Relaxed point defects in Sc8FeCu2 (C2/m)

Each is one defect in a periodic cell, named by the atoms that it adds and removes. Nearby atoms may have rearranged, and its site needn't be the most stable one. Unless it was free, the lattice is the bulk crystal's, which may come from another functional.

One Sc vacancy (Cu12Fe6Sc47, net moment 0.7 μB), relaxed in r2SCAN:
65
Lattice="-5.8226 -7.1341 -5.8649 2.0416 9.5121 -5.872 7.8642 -11.8901 -0.0071" pbc="T T T"
Fe -3.707 2.374 -11.684
Sc 3.193 -7.14 -10.455
Cu 0.633 -7.128 -10.043
Sc -1.315 -4.78 -9.977
Cu 0.611 -2.383 -9.982
Sc -1.516 0.233 -9.904
Sc 4.728 -4.735 -9.176
Sc -3.166 -2.397 -9.148
Sc 1.724 -9.536 -8.438
Sc 1.472 -4.716 -8.442
Sc 1.402 0.017 -8.438
Sc -0.305 -7.19 -7.684
Cu 5.51 -2.354 -7.663
Cu -2.347 -4.779 -7.641
Sc 7.451 -4.769 -7.649
Sc -0.417 -2.358 -7.639
Sc -0.415 2.375 -7.638
Cu 5.491 -6.984 -7.525
Cu -2.392 -0.159 -7.519
Sc -4.947 -4.78 -7.066
Sc 2.922 -2.347 -7.067
Sc 2.928 2.408 -7.059
Sc 2.908 -12.019 -6.975
Sc 2.904 -7.027 -7.007
Sc 4.644 -9.503 -6.342
Sc -3.027 -7.154 -6.167
Sc 4.711 -0.001 -6.096
Sc 4.697 -4.704 -6.043
Sc -3.154 -2.503 -5.968
Sc 4.713 4.831 -6.005
Fe 2.044 -9.514 -5.9
Fe 2.022 -4.732 -5.859
Fe 2.035 0.019 -5.889
Fe 2.034 4.771 -5.859
Fe 2.027 -14.321 -5.849
Sc -0.627 -14.259 -5.715
Sc -0.652 -9.513 -5.668
Sc 7.257 -7.124 -5.683
Sc -0.663 -4.773 -5.694
Sc 7.212 -2.365 -5.731
Sc -0.627 -0.007 -5.683
Sc 1.167 -2.395 -4.669
Sc 1.129 2.378 -4.66
Sc 1.131 -11.904 -4.617
Sc 1.139 -7.11 -4.645
Sc 9.029 -4.733 -4.575
Sc 4.509 -11.813 -4.157
Cu 6.35 -9.514 -4.235
Sc 4.518 -7.17 -4.147
Cu -1.435 -7.14 -4.107
Cu 6.462 -4.745 -4.146
Cu -1.401 -2.367 -4.109
Sc 4.542 -2.365 -4.063
Sc -3.574 -5.04 -4.03
Sc 2.66 -0.004 -3.36
Sc 2.638 -9.489 -3.348
Sc 2.653 -4.774 -3.289
Sc 7.289 -7.132 -2.575
Sc -0.649 -4.76 -2.584
Sc -0.59 -0.031 -2.61
Sc 5.446 -9.501 -1.806
Cu 3.469 -7.124 -1.776
Sc 5.462 -4.711 -1.789
Cu 3.453 -2.385 -1.759
Sc 0.857 -2.398 -1.206

One Fe vacancy (Cu12Fe5Sc48, net moment 1 μB), relaxed in r2SCAN:
65
Lattice="-5.8226 -7.1341 -5.8649 2.0416 9.5121 -5.872 7.8642 -11.8901 -0.0071" pbc="T T T"
Sc 3.178 -7.059 -10.521
Cu 0.617 -7.143 -9.988
Cu 0.635 -2.389 -9.999
Sc -1.329 -4.752 -9.943
Sc -1.311 -0.03 -9.933
Sc 4.642 -9.512 -9.216
Sc 4.665 -4.751 -9.176
Sc -3.213 -2.391 -9.145
Sc 1.429 -9.501 -8.431
Sc 1.475 -4.769 -8.44
Sc 1.466 -0.002 -8.431
Sc 7.433 -4.77 -7.673
Sc -0.413 2.369 -7.677
Cu 5.487 -7.153 -7.618
Sc -0.428 -7.125 -7.619
Cu -2.378 -4.774 -7.588
Sc -0.385 -2.384 -7.645
Cu 5.555 -2.377 -7.566
Cu -2.345 0.011 -7.597
Sc 2.941 -11.874 -7.114
Sc 2.914 -7.145 -7.073
Sc -4.936 -4.676 -7.07
Sc 2.952 -2.379 -7.085
Sc 2.915 2.373 -7.038
Sc 4.702 -9.517 -6.068
Sc -3.249 -7.139 -6.063
Sc 4.711 -4.77 -6.058
Sc 4.724 0.007 -6.057
Sc -3.147 -2.35 -6.027
Sc 4.716 4.738 -6.041
Fe 2.042 -14.251 -5.879
Fe 2.026 -9.504 -5.87
Fe 2.042 -4.756 -5.872
Fe 2.058 -0.008 -5.874
Fe 2.042 4.739 -5.866
Sc -0.632 -14.25 -5.703
Sc -0.641 -9.52 -5.687
Sc 7.23 -7.162 -5.717
Sc -0.628 -4.742 -5.686
Sc 7.332 -2.373 -5.681
Sc -0.619 0.005 -5.676
Sc 1.168 -11.885 -4.706
Sc 1.131 -7.133 -4.659
Sc 9.02 -4.836 -4.674
Sc 1.17 -2.367 -4.671
Sc 1.142 2.362 -4.63
Cu -1.471 -7.135 -4.178
Cu 6.462 -4.738 -4.156
Sc 4.496 -11.881 -4.067
Cu 6.428 -9.523 -4.147
Sc 4.469 -7.128 -4.1
Sc -3.35 -4.742 -4.071
Cu -1.403 -2.359 -4.126
Sc 4.511 -2.387 -4.125
Sc 2.617 -9.51 -3.313
Sc 2.609 -4.743 -3.304
Sc 2.654 -0.011 -3.313
Sc 7.296 -7.121 -2.599
Sc -0.582 -4.761 -2.568
Sc -0.559 0 -2.528
Sc 5.394 -9.482 -1.811
Sc 5.413 -4.76 -1.801
Cu 3.466 -2.369 -1.756
Cu 3.448 -7.124 -1.745
Sc 0.906 -2.453 -1.223

One Cu vacancy (Cu11Fe6Sc48, net moment 1.5 μB), relaxed in r2SCAN:
65
Lattice="-5.8226 -7.1341 -5.8649 2.0416 9.5121 -5.872 7.8642 -11.8901 -0.0071" pbc="T T T"
Sc 3.205 -7.13 -10.515
Cu 0.631 -7.147 -10.002
Sc -1.331 -4.764 -9.961
Cu 0.613 -2.443 -10.008
Sc -1.376 -0.119 -9.926
Sc 4.657 -9.525 -9.183
Sc 4.65 -4.703 -9.173
Sc -3.209 -2.434 -9.168
Sc 1.446 -9.529 -8.429
Sc 1.447 -4.762 -8.416
Sc 1.537 -0.098 -8.434
Sc -0.209 2.392 -8.105
Sc -0.406 -7.144 -7.673
Sc 7.47 -4.717 -7.658
Sc -0.391 -2.374 -7.653
Cu 5.377 -7.108 -7.626
Cu -2.328 -4.767 -7.591
Cu 5.527 -2.367 -7.606
Cu -2.417 -0.021 -7.619
Sc 2.892 -11.903 -7.07
Sc 2.952 -2.403 -7.051
Sc -4.892 -4.791 -7.028
Sc 2.95 2.378 -7.046
Sc 2.817 -7.149 -6.939
Sc 4.748 -9.514 -6.122
Sc 4.707 -4.795 -6.069
Sc -3.149 -2.336 -6.061
Sc 4.72 4.746 -6.071
Sc 4.72 -0.011 -6.042
Fe 2.05 -14.282 -5.874
Fe 2.009 -9.516 -5.859
Fe 2.061 4.779 -5.861
Sc 7.224 -7.227 -5.815
Fe -5.773 -7.124 -5.847
Sc -2.997 -7.12 -5.786
Fe 1.999 -4.755 -5.849
Fe 2.068 -0.014 -5.845
Sc -0.618 0.107 -5.794
Sc -0.611 -14.28 -5.679
Sc -0.654 -9.592 -5.709
Sc -0.652 -4.679 -5.686
Sc 7.254 -2.37 -5.685
Sc 1.148 -11.889 -4.666
Sc 8.995 -4.795 -4.69
Sc 1.151 -2.327 -4.667
Sc 1.139 2.367 -4.684
Sc 0.882 -7.136 -4.542
Cu 6.435 -4.78 -4.16
Sc 4.494 -11.856 -4.11
Cu 6.403 -9.508 -4.137
Sc 4.472 -7.155 -4.108
Sc 4.482 -2.405 -4.103
Cu -1.426 -2.286 -4.149
Sc -3.419 -4.62 -4.036
Sc 2.614 -9.476 -3.318
Sc 2.607 -4.794 -3.328
Sc 2.633 0.012 -3.223
Sc 7.286 -7.167 -2.613
Sc -0.589 0.018 -2.59
Sc -0.494 -4.613 -2.549
Sc 5.425 -9.508 -1.772
Sc 5.417 -4.799 -1.813
Cu 3.486 -7.146 -1.727
Cu 3.494 -2.377 -1.746
Sc 0.953 -2.292 -1.152
